Relaxed structures from a DFT study of Co on Zn's site at the I2 stacking fault on (0001) in ZnO (P63mc)

They can include metastable forms and reference structures, such as a clean host or a free molecule. Learned potentials proposed many of the starting structures, and made any amorphous part.

A guest at one site (CoO120Zn119, net moment 3 μB), relaxed in r2SCAN:
240
Lattice="9.7068 -5.6042 0 0 11.2085 0 -1.6178 -0.934 26.0828" pbc="T T T"
O 4.854 -2.803 1.966
O 8.089 -2.803 1.966
O 0 -0.001 1.966
O 3.236 0 1.966
O 6.471 -0.001 1.966
O 1.618 2.801 1.966
O 4.853 2.801 1.966
O 8.089 2.801 1.966
O 0 5.604 1.966
O 3.236 5.604 1.966
O 6.471 5.604 1.966
O 1.618 8.406 1.966
Zn 6.471 -3.737 2.596
Zn 1.618 -0.935 2.596
Zn 4.854 -0.935 2.596
Zn 8.089 -0.935 2.596
Zn 0 1.867 2.595
Zn 3.236 1.867 2.597
Zn 6.471 1.867 2.596
Zn 1.618 4.67 2.595
Zn 4.854 4.67 2.596
Zn 8.089 4.669 2.596
Zn 0 7.472 2.596
Zn 3.236 7.472 2.596
O 6.472 -3.737 4.573
O 1.618 -0.935 4.572
O 4.854 -0.934 4.573
O 8.09 -0.935 4.573
O 0 1.867 4.572
O 3.236 1.868 4.575
O 6.472 1.867 4.572
O 1.618 4.67 4.572
O 4.854 4.67 4.572
O 8.089 4.67 4.573
O 0 7.472 4.573
O 3.236 7.472 4.573
Zn 4.854 -2.803 5.203
Zn 8.089 -2.803 5.203
Zn 0 -0.001 5.203
Zn 3.236 -0.002 5.203
Zn 6.472 -0.001 5.203
Zn 1.617 2.802 5.202
Zn 4.855 2.802 5.203
Zn 8.089 2.801 5.202
Zn 0.001 5.604 5.203
Zn 3.236 5.604 5.203
Zn 6.472 5.604 5.203
Zn 1.618 8.406 5.203
O 4.854 -2.802 7.179
O 8.089 -2.803 7.179
O 0 -0.001 7.18
O 3.236 -0.004 7.179
O 6.472 -0.001 7.18
O 1.614 2.804 7.178
O 4.857 2.803 7.178
O 8.089 2.802 7.179
O 0 5.604 7.179
O 3.236 5.604 7.18
O 6.471 5.604 7.179
O 1.618 8.406 7.179
Zn 6.471 -3.737 7.81
Zn 1.618 -0.935 7.81
Zn 4.854 -0.935 7.81
Zn 8.09 -0.935 7.81
Zn 0 1.867 7.81
Co 3.235 1.869 7.804
Zn 6.472 1.867 7.81
Zn 1.618 4.67 7.81
Zn 4.854 4.669 7.81
Zn 8.089 4.67 7.81
Zn 0 7.472 7.81
Zn 3.236 7.472 7.81
O 6.472 -3.737 9.786
O 1.618 -0.935 9.786
O 4.854 -0.935 9.786
O 8.09 -0.935 9.786
O 0 1.867 9.786
O 3.236 1.868 9.787
O 6.472 1.867 9.786
O 1.618 4.67 9.786
O 4.854 4.67 9.786
O 8.09 4.67 9.786
O 0.001 7.472 9.786
O 3.236 7.472 9.786
Zn 4.854 -2.803 10.418
Zn 8.089 -2.803 10.418
Zn 0.001 -0.001 10.418
Zn 3.236 0 10.417
Zn 6.472 -0.001 10.418
Zn 1.619 2.801 10.417
Zn 4.853 2.801 10.417
Zn 8.089 2.802 10.418
Zn 0 5.604 10.418
Zn 3.236 5.604 10.418
Zn 6.472 5.604 10.418
Zn 1.618 8.406 10.418
O 4.854 -2.803 12.399
O 8.089 -2.803 12.399
O 0 -0.001 12.399
O 3.236 -0.001 12.399
O 6.472 -0.001 12.399
O 1.618 2.802 12.399
O 4.854 2.802 12.399
O 8.089 2.801 12.4
O 0 5.604 12.4
O 3.236 5.604 12.399
O 6.472 5.604 12.399
O 1.618 8.406 12.399
Zn 8.089 -4.671 13.032
Zn 3.236 -1.869 13.032
Zn 6.471 -1.869 13.032
Zn 1.618 0.933 13.032
Zn 4.854 0.933 13.032
Zn 8.089 0.933 13.032
Zn 0 3.735 13.032
Zn 3.236 3.735 13.032
Zn 6.471 3.735 13.032
Zn 1.618 6.538 13.032
Zn 4.854 6.538 13.032
Zn 0 9.34 13.032
O 8.089 -4.671 15.014
O 3.236 -1.869 15.014
O 6.472 -1.869 15.014
O 1.618 0.933 15.014
O 4.854 0.933 15.014
O 8.089 0.933 15.014
O 0 3.735 15.014
O 3.236 3.735 15.013
O 6.472 3.735 15.014
O 1.618 6.538 15.014
O 4.854 6.537 15.014
O 0 9.34 15.014
Zn 6.472 -3.737 15.645
Zn 1.618 -0.935 15.645
Zn 4.854 -0.935 15.645
Zn 8.089 -0.935 15.645
Zn 0 1.867 15.645
Zn 3.236 1.867 15.645
Zn 6.471 1.867 15.645
Zn 1.618 4.669 15.645
Zn 4.854 4.669 15.645
Zn 8.089 4.669 15.645
Zn 0 7.472 15.645
Zn 3.236 7.472 15.645
O 6.471 -3.737 17.622
O 1.618 -0.935 17.622
O 4.854 -0.935 17.622
O 8.089 -0.935 17.622
O 0 1.867 17.622
O 3.236 1.867 17.621
O 6.471 1.867 17.622
O 1.618 4.669 17.621
O 4.854 4.669 17.621
O 8.089 4.669 17.622
O 0 7.471 17.622
O 3.236 7.471 17.622
Zn 8.089 -4.671 18.252
Zn 3.236 -1.869 18.252
Zn 6.471 -1.869 18.252
Zn 1.618 0.933 18.252
Zn 4.854 0.933 18.252
Zn 8.089 0.933 18.252
Zn 0 3.735 18.252
Zn 3.236 3.735 18.252
Zn 6.471 3.735 18.252
Zn 1.618 6.537 18.252
Zn 4.854 6.537 18.252
Zn 0 9.34 18.252
O 8.089 -4.671 20.228
O 3.236 -1.869 20.228
O 6.472 -1.869 20.229
O 1.618 0.933 20.228
O 4.854 0.933 20.228
O 8.089 0.933 20.228
O 0 3.735 20.228
O 3.236 3.735 20.228
O 6.472 3.735 20.228
O 1.618 6.538 20.228
O 4.854 6.538 20.228
O 0 9.34 20.228
Zn 6.472 -3.737 20.858
Zn 1.618 -0.935 20.858
Zn 4.854 -0.935 20.859
Zn 8.089 -0.935 20.858
Zn 0 1.867 20.858
Zn 3.236 1.867 20.858
Zn 6.472 1.867 20.858
Zn 1.618 4.669 20.858
Zn 4.854 4.67 20.858
Zn 8.089 4.67 20.858
Zn 0 7.472 20.858
Zn 3.236 7.472 20.858
O 6.471 -3.737 22.835
O 1.618 -0.935 22.835
O 4.853 -0.935 22.835
O 8.089 -0.935 22.835
O 0 1.867 22.835
O 3.236 1.867 22.835
O 6.471 1.867 22.835
O 1.618 4.669 22.835
O 4.853 4.669 22.835
O 8.089 4.669 22.835
O 0 7.472 22.835
O 3.236 7.472 22.835
Zn 8.089 -4.671 23.465
Zn 3.236 -1.869 23.465
Zn 6.471 -1.869 23.465
Zn 1.618 0.933 23.465
Zn 4.853 0.933 23.465
Zn 8.089 0.933 23.465
Zn 0 3.735 23.465
Zn 3.236 3.735 23.465
Zn 6.471 3.735 23.465
Zn 1.618 6.538 23.465
Zn 4.854 6.538 23.465
Zn 0 9.34 23.465
O 8.089 -4.671 25.442
O 3.236 -1.869 25.442
O 6.471 -1.869 25.442
O 1.618 0.933 25.442
O 4.853 0.933 25.442
O 8.089 0.933 25.442
O 0 3.735 25.442
O 3.236 3.735 25.442
O 6.471 3.735 25.442
O 1.618 6.538 25.442
O 4.854 6.538 25.442
O 0 9.34 25.442
Zn 6.471 -3.737 26.072
Zn 1.618 -0.935 26.072
Zn 4.854 -0.935 26.072
Zn 0 1.867 26.072
Zn 3.236 1.867 26.072
Zn 6.471 1.867 26.072
Zn -1.618 4.67 26.072
Zn 1.618 4.67 26.072
Zn 4.854 4.669 26.072
Zn 0 7.472 26.072
Zn 3.236 7.472 26.072
Zn -1.618 10.274 26.072

A guest at one site (CoO120Zn119, net moment 3 μB), relaxed in r2SCAN:
240
Lattice="9.7068 -5.6042 0 0 11.2085 0 -1.6178 -0.934 26.0828" pbc="T T T"
O 4.853 -2.802 1.965
O 8.089 -2.802 1.965
O 0 0 1.966
O 3.236 0 1.965
O 6.471 0 1.965
O 1.618 2.802 1.965
O 4.853 2.802 1.965
O 8.089 2.802 1.965
O 0 5.604 1.965
O 3.236 5.604 1.965
O 6.471 5.604 1.965
O 1.618 8.406 1.965
Zn 6.471 -3.736 2.596
Zn 1.617 -0.933 2.594
Zn 4.853 -0.934 2.595
Zn 8.089 -0.934 2.595
Zn 0 1.867 2.594
Zn 3.235 1.868 2.595
Zn 6.471 1.868 2.595
Zn 1.618 4.67 2.595
Zn 4.853 4.67 2.595
Zn 8.09 4.671 2.594
Zn 0 7.472 2.595
Zn 3.236 7.473 2.595
O 6.471 -3.736 4.572
O 1.618 -0.934 4.572
O 4.854 -0.934 4.572
O 8.089 -0.934 4.572
O 0 1.869 4.572
O 3.236 1.868 4.572
O 6.471 1.868 4.572
O 1.618 4.67 4.572
O 4.854 4.67 4.572
O 8.089 4.67 4.572
O 0 7.472 4.572
O 3.236 7.473 4.572
Zn 4.854 -2.802 5.202
Zn 8.089 -2.802 5.202
Zn 0 0 5.201
Zn 3.236 0 5.202
Zn 6.472 0 5.202
Zn 1.618 2.802 5.202
Zn 4.854 2.802 5.202
Zn 8.089 2.803 5.202
Zn 0 5.604 5.202
Zn 3.236 5.604 5.202
Zn 6.472 5.604 5.202
Zn 1.618 8.407 5.202
O 4.854 -2.802 7.179
O 8.089 -2.802 7.179
O 0 0 7.178
O 3.236 0 7.179
O 6.471 0 7.179
O 1.618 2.802 7.179
O 4.854 2.802 7.179
O 8.089 2.802 7.179
O 0 5.604 7.179
O 3.236 5.604 7.179
O 6.471 5.604 7.179
O 1.618 8.406 7.179
Zn 6.471 -3.736 7.809
Zn 1.618 -0.934 7.809
Zn 4.854 -0.934 7.809
Zn 8.089 -0.934 7.809
Zn 0 1.868 7.809
Zn 3.236 1.868 7.809
Zn 6.471 1.868 7.809
Zn 1.618 4.67 7.809
Zn 4.854 4.67 7.809
Zn 8.089 4.67 7.809
Zn 0 7.472 7.809
Zn 3.236 7.472 7.809
O 6.472 -3.736 9.785
O 1.618 -0.934 9.785
O 4.854 -0.934 9.786
O 8.089 -0.934 9.786
O 0 1.868 9.785
O 3.236 1.868 9.785
O 6.472 1.868 9.786
O 1.618 4.67 9.786
O 4.854 4.67 9.786
O 8.089 4.67 9.785
O 0 7.473 9.785
O 3.236 7.473 9.785
Zn 4.854 -2.802 10.417
Zn 8.089 -2.802 10.417
Zn 0 0 10.417
Zn 3.236 0 10.417
Zn 6.472 0 10.417
Zn 1.618 2.802 10.417
Zn 4.854 2.802 10.417
Zn 8.089 2.802 10.417
Zn 0 5.604 10.417
Zn 3.236 5.604 10.417
Zn 6.472 5.604 10.417
Zn 1.618 8.407 10.417
O 4.854 -2.802 12.399
O 8.089 -2.802 12.399
O 0 0 12.399
O 3.236 0 12.399
O 6.471 0 12.399
O 1.618 2.802 12.399
O 4.854 2.802 12.399
O 8.089 2.802 12.399
O 0 5.604 12.399
O 3.236 5.604 12.399
O 6.471 5.604 12.399
O 1.618 8.406 12.399
Zn 8.089 -4.67 13.032
Zn 3.236 -1.868 13.032
Zn 6.471 -1.868 13.032
Zn 1.618 0.934 13.032
Zn 4.854 0.934 13.032
Zn 8.089 0.934 13.032
Zn 0 3.736 13.032
Zn 3.236 3.736 13.032
Zn 6.471 3.736 13.032
Zn 1.618 6.538 13.032
Zn 4.854 6.538 13.032
Zn 0 9.34 13.032
O 8.089 -4.67 15.013
O 3.236 -1.868 15.013
O 6.471 -1.868 15.013
O 1.618 0.934 15.013
O 4.854 0.934 15.013
O 8.089 0.934 15.013
O 0 3.736 15.013
O 3.236 3.736 15.013
O 6.471 3.736 15.013
O 1.618 6.538 15.013
O 4.854 6.538 15.013
O 0 9.34 15.013
Zn 6.471 -3.736 15.644
Zn 1.618 -0.934 15.644
Zn 4.854 -0.934 15.644
Zn 8.089 -0.934 15.644
Zn 0 1.868 15.644
Zn 3.236 1.868 15.644
Zn 6.471 1.868 15.644
Zn 1.618 4.67 15.644
Zn 4.854 4.67 15.644
Zn 8.089 4.67 15.644
Zn 0 7.472 15.644
Zn 3.236 7.472 15.644
O 6.471 -3.736 17.621
O 1.618 -0.934 17.621
O 4.853 -0.934 17.621
O 8.089 -0.934 17.621
O 0 1.868 17.621
O 3.236 1.868 17.621
O 6.471 1.868 17.621
O 1.618 4.67 17.621
O 4.854 4.67 17.621
O 8.089 4.67 17.621
O 0 7.472 17.621
O 3.236 7.472 17.621
Zn 8.089 -4.67 18.251
Zn 3.236 -1.868 18.251
Zn 6.471 -1.868 18.251
Zn 1.618 0.934 18.251
Zn 4.853 0.934 18.251
Zn 8.089 0.934 18.251
Zn 0 3.736 18.251
Zn 3.236 3.736 18.251
Zn 6.471 3.736 18.251
Zn 1.618 6.538 18.251
Zn 4.853 6.538 18.251
Zn 0 9.34 18.251
O 8.089 -4.67 20.228
O 3.236 -1.868 20.228
O 6.471 -1.868 20.228
O 1.618 0.934 20.228
O 4.853 0.934 20.228
O 8.089 0.934 20.228
O 0 3.736 20.228
O 3.236 3.736 20.228
O 6.472 3.736 20.228
O 1.618 6.538 20.228
O 4.853 6.538 20.228
O 0 9.341 20.228
Zn 6.471 -3.736 20.857
Zn 1.618 -0.934 20.857
Zn 4.854 -0.934 20.858
Zn 8.089 -0.934 20.858
Zn 0 1.868 20.857
Zn 3.236 1.868 20.858
Zn 6.471 1.868 20.857
Zn 1.618 4.67 20.858
Zn 4.853 4.67 20.857
Zn 8.089 4.67 20.859
Zn 0 7.472 20.857
Zn 3.236 7.472 20.858
O 6.471 -3.736 22.834
O 1.618 -0.934 22.834
O 4.853 -0.934 22.834
O 8.089 -0.934 22.835
O 0 1.868 22.834
O 3.236 1.868 22.835
O 6.471 1.868 22.834
O 1.618 4.67 22.834
O 4.853 4.671 22.834
O 8.089 4.67 22.836
O 0 7.472 22.834
O 3.235 7.472 22.835
Zn 8.089 -4.669 23.464
Zn 3.236 -1.868 23.464
Zn 6.471 -1.868 23.464
Zn 1.618 0.934 23.464
Zn 4.853 0.934 23.464
Zn 8.089 0.934 23.464
Zn 0 3.736 23.464
Zn 3.236 3.736 23.464
Zn 6.47 3.736 23.464
Zn 1.618 6.538 23.464
Zn 4.853 6.538 23.464
Zn 0.001 9.34 23.465
O 8.089 -4.666 25.44
O 3.236 -1.868 25.441
O 6.471 -1.868 25.441
O 1.618 0.934 25.441
O 4.853 0.934 25.441
O 8.089 0.934 25.441
O 0 3.736 25.441
O 3.236 3.736 25.441
O 6.467 3.734 25.44
O 1.618 6.538 25.441
O 4.853 6.538 25.441
O 0.004 9.338 25.44
Zn 3.235 -3.736 26.071
Zn 6.471 -3.736 26.071
Zn 1.618 -0.934 26.071
Zn 4.854 -0.934 26.072
Zn 0 1.868 26.071
Zn 3.236 1.868 26.071
Zn 6.471 1.868 26.071
Zn -1.618 4.67 26.071
Zn 1.618 4.67 26.071
Zn 4.853 4.67 26.071
Zn 0 7.472 26.072
Co -1.617 10.274 26.066
